Relaxed structures: YPt2Ge

In YPt2Ge, one Ge atom in 8 was replaced by Al, Si or In. All runs used one cell of 32 atoms, in which the atoms and the lattice relaxed.

YPt2Ge (Pnma), relaxed in PBEsol:
{"group": "Pnma", "cell": {"a": 7.319, "b": 7.041, "c": 5.529}, "sites": [["Ge", "4c", 0.1168, 0.75, 0.3626], ["Pt", "8d", 0.1865, 0.0514, 0.5848], ["Y", "4c", 0.027, 0.25, 0.1384]]}

YPt2Ge (Pnma), relaxed in HSEsol:
{"group": "Pnma", "cell": {"a": 7.289, "b": 7.007, "c": 5.536}, "sites": [["Ge", "4c", 0.1203, 0.75, 0.3615], ["Pt", "8d", 0.1847, 0.0516, 0.5844], ["Y", "4c", 0.0258, 0.25, 0.1411]]}

YPt2Ge (Pnma), relaxed in HSE06:
{"group": "Pnma", "cell": {"a": 7.343, "b": 7.053, "c": 5.602}, "sites": [["Ge", "4c", 0.1212, 0.75, 0.3607], ["Pt", "8d", 0.1851, 0.0515, 0.5834], ["Y", "4c", 0.0256, 0.25, 0.1429]]}

Al substituting for Ge in YPt2Ge (Pnma), 1 in 8, relaxed in r2SCAN:
32
Lattice="0.0019 7.0498 5.6246 0.0019 -7.0498 5.6246 7.3534 0 5.6271" pbc="T T T"
Pt 1.347 -0.37 2.352
Ge 0.874 1.773 3.6
Y 0.188 -1.762 4.84
Y 0.193 5.287 4.786
Pt 2.299 -3.892 5.161
Pt 2.299 0.367 5.161
Pt 2.31 3.163 5.165
Pt 5.073 -0.377 6.089
Ge 2.816 -1.762 6.406
Ge 2.776 5.287 6.416
Y 3.499 -5.269 7.634
Y 3.499 1.744 7.634
Al 6.501 -1.762 7.651
Pt 1.379 -3.163 7.965
Pt 1.379 -0.362 7.965
Pt 1.349 3.895 7.977
Pt 5.989 -3.877 8.923
Pt 5.989 0.352 8.923
Pt 5.971 3.172 8.891
Y 3.888 -1.762 9.244
Ge 0.876 1.752 9.225
Y 3.86 5.287 9.241
Ge 4.557 -5.3 10.466
Ge 4.557 1.775 10.466
Pt 2.312 0.362 10.79
Pt 5.048 -3.169 11.714
Pt 5.048 -0.356 11.714
Pt 5.075 3.901 11.713
Y 7.161 -5.314 12.061
Y 7.161 1.789 12.061
Ge 6.468 -1.762 13.266
Pt 5.973 0.353 14.516

Al substituting for Ge in YPt2Ge (Pnma), 1 in 8, relaxed in PBEsol:
32
Lattice="0.0033 7.0422 5.5327 0.0033 -7.0422 5.5327 7.3145 0 5.537" pbc="T T T"
Pt 1.342 -0.37 2.299
Ge 0.852 1.768 3.529
Y 0.2 5.282 4.734
Y 0.198 -1.761 4.783
Pt 2.29 -3.89 5.065
Pt 2.29 0.368 5.065
Pt 2.304 3.158 5.063
Pt 5.039 -0.376 6.006
Ge 2.818 -1.761 6.291
Ge 2.783 5.282 6.297
Y 3.474 -5.265 7.536
Al 6.482 -1.761 7.54
Y 3.474 1.744 7.536
Pt 1.367 -3.157 7.823
Pt 1.367 -0.365 7.823
Pt 1.346 3.891 7.832
Pt 5.962 -3.876 8.789
Pt 5.962 0.355 8.789
Pt 5.947 3.166 8.763
Y 3.872 -1.761 9.07
Ge 0.855 1.753 9.062
Y 3.848 5.282 9.067
Ge 4.518 -5.293 10.309
Ge 4.518 1.772 10.309
Pt 2.307 0.364 10.596
Pt 5.017 -3.162 11.539
Pt 5.017 -0.359 11.539
Pt 5.042 3.897 11.539
Y 7.119 -5.305 11.843
Y 7.119 1.784 11.843
Ge 6.455 -1.761 13.064
Pt 5.951 0.355 14.296

Al substituting for Ge in YPt2Ge (Pnma), 1 in 8, relaxed in HSEsol:
32
Lattice="0.004 7.0109 5.535 0.004 -7.0109 5.535 7.2879 0 5.5402" pbc="T T T"
Pt 1.331 -0.368 2.305
Ge 0.87 1.763 3.537
Y 0.189 5.258 4.722
Y 0.189 -1.753 4.771
Pt 2.291 -3.874 5.071
Pt 2.291 0.369 5.071
Pt 2.307 3.143 5.068
Pt 5.008 -0.374 6.004
Ge 2.788 -1.753 6.3
Ge 2.751 5.258 6.305
Y 3.47 -5.24 7.524
Al 6.439 -1.753 7.536
Y 3.47 1.735 7.524
Pt 1.352 -3.141 7.828
Pt 1.352 -0.364 7.828
Pt 1.335 3.874 7.84
Pt 5.952 -3.864 8.794
Pt 5.952 0.359 8.794
Pt 5.936 3.151 8.765
Y 3.856 -1.753 9.089
Ge 0.874 1.743 9.072
Y 3.825 5.258 9.085
Ge 4.523 -5.27 10.307
Ge 4.523 1.765 10.307
Pt 2.311 0.362 10.603
Pt 4.991 -3.147 11.542
Pt 4.991 -0.358 11.542
Pt 5.012 3.88 11.539
Y 7.101 -5.28 11.863
Y 7.101 1.775 11.863
Ge 6.409 -1.753 13.066
Pt 5.94 0.354 14.3

Al substituting for Ge in YPt2Ge (Pnma), 1 in 8, relaxed in HSE06:
32
Lattice="0.0038 7.0564 5.5997 0.0038 -7.0564 5.5997 7.3423 0 5.6046" pbc="T T T"
Pt 1.34 -0.371 2.336
Ge 0.884 1.775 3.582
Y 0.188 -1.764 4.817
Y 0.189 5.292 4.767
Pt 2.308 -3.899 5.134
Pt 2.308 0.371 5.134
Pt 2.322 3.163 5.133
Pt 5.049 -0.377 6.071
Ge 2.803 -1.764 6.377
Ge 2.763 5.292 6.383
Y 3.498 -5.273 7.602
Al 6.481 -1.764 7.621
Y 3.498 1.745 7.602
Pt 1.364 -3.162 7.923
Pt 1.364 -0.366 7.923
Pt 1.343 3.899 7.936
Pt 5.995 -3.887 8.892
Pt 5.995 0.359 8.892
Pt 5.979 3.173 8.862
Y 3.884 -1.764 9.205
Ge 0.888 1.753 9.182
Y 3.852 5.292 9.201
Ge 4.564 -5.305 10.423
Ge 4.564 1.777 10.423
Pt 2.326 0.365 10.732
Pt 5.029 -3.168 11.672
Pt 5.029 -0.361 11.672
Pt 5.052 3.906 11.67
Y 7.154 -5.314 12.011
Y 7.154 1.786 12.011
Ge 6.449 -1.764 13.214
Pt 5.982 0.356 14.462

Si substituting for Ge in YPt2Ge (Pnma), 1 in 8, relaxed in r2SCAN:
32
Lattice="-0.0067 7.0329 5.6094 -0.0067 -7.0329 5.6094 7.3477 0 5.6005" pbc="T T T"
Pt 1.306 -0.378 2.313
Ge 0.873 1.748 3.581
Y 0.183 -1.758 4.815
Y 0.19 5.275 4.826
Pt 2.309 -3.875 5.142
Pt 2.309 0.359 5.142
Pt 2.298 3.154 5.145
Pt 5.085 -0.376 6.099
Ge 2.796 -1.758 6.391
Ge 2.793 5.275 6.399
Y 3.476 -5.273 7.607
Si 6.451 -1.758 7.638
Y 3.476 1.757 7.607
Pt 1.3 3.894 7.923
Pt 1.363 -3.158 7.952
Pt 1.363 -0.359 7.952
Pt 5.97 -3.828 8.847
Pt 5.97 0.312 8.847
Pt 5.971 3.144 8.875
Y 3.856 -1.758 9.209
Ge 0.866 1.769 9.19
Y 3.86 5.275 9.219
Ge 4.55 -5.282 10.428
Ge 4.55 1.765 10.428
Pt 2.292 0.362 10.754
Pt 5.043 -3.16 11.672
Pt 5.043 -0.356 11.672
Pt 5.078 3.893 11.709
Y 7.151 -5.27 12.002
Y 7.151 1.753 12.002
Ge 6.461 -1.758 13.239
Pt 5.964 0.372 14.485

Si substituting for Ge in YPt2Ge (Pnma), 1 in 8, relaxed in PBEsol:
32
Lattice="-0.0059 7.0253 5.5172 -0.0059 -7.0253 5.5172 7.3082 0 5.5095" pbc="T T T"
Pt 1.295 -0.379 2.26
Ge 0.851 1.746 3.51
Y 0.19 -1.756 4.76
Y 0.196 5.269 4.771
Pt 2.301 -3.873 5.042
Pt 2.301 0.36 5.042
Pt 2.292 3.148 5.045
Pt 5.051 -0.377 6.011
Ge 2.802 -1.756 6.274
Ge 2.796 5.269 6.282
Y 3.45 -5.267 7.507
Si 6.434 -1.756 7.524
Y 3.45 1.755 7.507
Pt 1.352 -3.152 7.806
Pt 1.352 -0.361 7.806
Pt 1.289 3.892 7.777
Pt 5.945 -3.829 8.721
Pt 5.945 0.316 8.721
Pt 5.946 3.14 8.745
Y 3.844 -1.756 9.036
Ge 0.845 1.767 9.028
Y 3.847 5.269 9.042
Ge 4.509 -5.275 10.269
Ge 4.509 1.762 10.269
Pt 2.286 0.364 10.563
Pt 5.01 -3.154 11.498
Pt 5.01 -0.359 11.498
Pt 5.045 3.89 11.529
Y 7.107 -5.263 11.782
Y 7.107 1.75 11.782
Ge 6.445 -1.756 13.035
Pt 5.94 0.373 14.262

Si substituting for Ge in YPt2Ge (Pnma), 1 in 8, relaxed in HSEsol:
32
Lattice="-0.0056 6.9924 5.522 -0.0056 -6.9924 5.522 7.2785 0 5.5145" pbc="T T T"
Pt 1.289 -0.377 2.269
Ge 0.869 1.738 3.519
Y 0.18 -1.748 4.749
Y 0.185 5.244 4.76
Pt 2.302 -3.855 5.051
Pt 2.302 0.359 5.051
Pt 2.294 3.132 5.052
Pt 5.018 -0.376 6.014
Ge 2.767 -1.748 6.285
Ge 2.761 5.244 6.289
Y 3.447 -5.239 7.5
Si 6.386 -1.748 7.525
Y 3.447 1.743 7.5
Pt 1.333 -3.136 7.814
Pt 1.333 -0.361 7.814
Pt 1.283 3.873 7.791
Pt 5.93 -3.814 8.725
Pt 5.93 0.318 8.725
Pt 5.932 3.124 8.75
Ge 0.864 1.758 9.041
Y 3.82 -1.748 9.055
Y 3.822 5.244 9.064
Ge 4.513 -5.25 10.273
Ge 4.513 1.754 10.273
Pt 2.288 0.365 10.573
Pt 4.979 -3.138 11.505
Pt 4.979 -0.358 11.505
Pt 5.012 3.872 11.536
Y 7.088 -5.24 11.807
Y 7.088 1.744 11.807
Ge 6.395 -1.748 13.04
Pt 5.926 0.372 14.272

Si substituting for Ge in YPt2Ge (Pnma), 1 in 8, relaxed in HSE06:
32
Lattice="-0.0063 7.0373 5.5865 -0.0063 -7.0373 5.5865 7.3328 0 5.5781" pbc="T T T"
Pt 1.295 -0.38 2.298
Ge 0.883 1.749 3.564
Y 0.179 -1.759 4.792
Y 0.184 5.278 4.809
Pt 2.32 -3.88 5.114
Pt 2.32 0.362 5.114
Pt 2.309 3.153 5.115
Pt 5.057 -0.378 6.082
Ge 2.778 -1.759 6.362
Ge 2.774 5.278 6.368
Y 3.472 -5.277 7.576
Si 6.423 -1.759 7.609
Y 3.472 1.758 7.576
Pt 1.345 -3.156 7.911
Pt 1.345 -0.362 7.911
Pt 1.289 3.898 7.884
Pt 5.972 -3.836 8.819
Pt 5.972 0.317 8.819
Pt 5.975 3.144 8.848
Y 3.848 -1.759 9.17
Ge 0.877 1.77 9.15
Y 3.85 5.278 9.181
Ge 4.554 -5.284 10.388
Ge 4.554 1.765 10.388
Pt 2.303 0.366 10.701
Pt 5.017 -3.158 11.633
Pt 5.017 -0.36 11.633
Pt 5.051 3.897 11.668
Y 7.141 -5.273 11.954
Y 7.141 1.754 11.954
Ge 6.436 -1.759 13.188
Pt 5.969 0.375 14.434

In substituting for Ge in YPt2Ge (Pnma), 1 in 8, relaxed in r2SCAN:
32
Lattice="0.016 7.0742 5.6959 0.016 -7.0742 5.6959 7.3708 0 5.7172" pbc="T T T"
Pt 1.472 -0.331 2.454
Ge 0.897 1.809 3.662
Y 0.199 5.306 4.764
Y 0.214 -1.769 4.915
Pt 2.276 -3.908 5.252
Pt 2.276 0.371 5.252
Pt 2.306 3.183 5.257
Pt 5.025 -0.358 6.041
Ge 2.838 -1.769 6.494
Ge 2.767 5.306 6.511
Y 3.536 -5.274 7.733
In 6.534 -1.769 7.72
Y 3.536 1.737 7.733
Pt 1.422 -3.175 8.065
Pt 1.422 -0.362 8.065
Pt 1.488 3.868 8.15
Pt 5.99 3.198 8.975
Pt 6.036 -3.967 9.146
Pt 6.036 0.43 9.146
Y 3.879 5.306 9.342
Y 3.889 -1.769 9.425
Ge 0.913 1.729 9.358
Ge 4.556 -5.295 10.608
Ge 4.556 1.758 10.608
Pt 2.322 0.354 10.953
Pt 5.041 3.895 11.737
Pt 5.069 -3.176 11.885
Pt 5.069 -0.361 11.885
Y 7.189 -5.348 12.254
Y 7.189 1.811 12.254
Ge 6.5 -1.769 13.426
Pt 6.006 0.339 14.671

In substituting for Ge in YPt2Ge (Pnma), 1 in 8, relaxed in PBEsol:
32
Lattice="0.0159 7.0684 5.591 0.0159 -7.0684 5.591 7.3405 0 5.6117" pbc="T T T"
Pt 1.469 -0.332 2.387
Ge 0.874 1.801 3.58
Y 0.209 5.301 4.708
Y 0.223 -1.767 4.846
Pt 2.275 -3.907 5.141
Pt 2.275 0.373 5.141
Pt 2.305 3.178 5.136
Pt 4.994 -0.358 5.962
Ge 2.835 -1.767 6.365
Ge 2.785 5.301 6.373
Y 3.512 -5.273 7.618
In 6.528 -1.767 7.593
Y 3.512 1.738 7.618
Pt 1.401 -3.17 7.904
Pt 1.401 -0.364 7.904
Pt 1.485 3.866 7.978
Pt 5.972 3.191 8.833
Pt 6.009 -3.964 8.98
Pt 6.009 0.43 8.98
Y 3.878 -1.767 9.213
Ge 0.89 1.734 9.171
Y 3.875 5.301 9.153
Ge 4.521 -5.294 10.426
Ge 4.521 1.76 10.426
Pt 2.321 0.356 10.727
Pt 5.01 3.892 11.553
Pt 5.043 -3.171 11.681
Pt 5.043 -0.364 11.681
Y 7.151 -5.343 12.002
Y 7.151 1.808 12.002
Ge 6.493 -1.767 13.194
Pt 5.988 0.344 14.424

In substituting for Ge in YPt2Ge (Pnma), 1 in 8, relaxed in HSEsol:
32
Lattice="0.018 7.0387 5.5916 0.018 -7.0387 5.5916 7.3153 0 5.6151" pbc="T T T"
Pt 1.447 -0.332 2.389
Ge 0.894 1.795 3.589
Y 0.203 5.279 4.695
Y 0.217 -1.76 4.832
Pt 2.278 -3.894 5.142
Pt 2.278 0.374 5.142
Pt 2.311 3.166 5.139
Pt 4.962 -0.356 5.964
Ge 2.805 -1.76 6.372
Ge 2.755 5.279 6.385
Y 3.507 -5.253 7.604
In 6.487 -1.76 7.585
Y 3.507 1.733 7.604
Pt 1.39 -3.156 7.908
Pt 1.39 -0.363 7.908
Pt 1.465 3.851 7.981
Pt 5.967 3.177 8.836
Pt 6.005 -3.95 8.983
Pt 6.005 0.431 8.983
Y 3.864 -1.76 9.233
Ge 0.912 1.724 9.18
Y 3.852 5.279 9.168
Ge 4.531 -5.274 10.42
Ge 4.531 1.754 10.42
Pt 2.329 0.353 10.731
Pt 4.98 3.876 11.555
Pt 5.019 -3.157 11.681
Pt 5.019 -0.362 11.681
Y 7.137 -5.317 12.02
Y 7.137 1.797 12.02
Ge 6.449 -1.76 13.194
Pt 5.985 0.342 14.428

In substituting for Ge in YPt2Ge (Pnma), 1 in 8, relaxed in HSE06:
32
Lattice="0.0186 7.0836 5.6663 0.0186 -7.0836 5.6663 7.3654 0 5.6908" pbc="T T T"
Pt 1.46 -0.334 2.432
Ge 0.909 1.81 3.641
Y 0.2 5.313 4.742
Y 0.216 -1.771 4.889
Pt 2.29 -3.919 5.216
Pt 2.29 0.377 5.216
Pt 2.324 3.186 5.218
Pt 5 -0.36 6.03
Ge 2.821 -1.771 6.46
Ge 2.76 5.313 6.476
Y 3.535 -5.283 7.694
In 6.524 -1.771 7.683
Y 3.535 1.742 7.694
Pt 1.404 -3.176 8.016
Pt 1.404 -0.366 8.016
Pt 1.479 3.876 8.098
Pt 6.004 3.199 8.945
Pt 6.048 -3.977 9.104
Pt 6.048 0.435 9.104
Ge 0.928 1.732 9.307
Y 3.875 5.313 9.299
Y 3.888 -1.771 9.374
Ge 4.571 -5.306 10.556
Ge 4.571 1.765 10.556
Pt 2.342 0.356 10.884
Pt 5.019 3.902 11.697
Pt 5.055 -3.177 11.832
Pt 5.055 -0.365 11.832
Y 7.189 -5.351 12.193
Y 7.189 1.809 12.193
Ge 6.484 -1.771 13.366
Pt 6.023 0.343 14.611
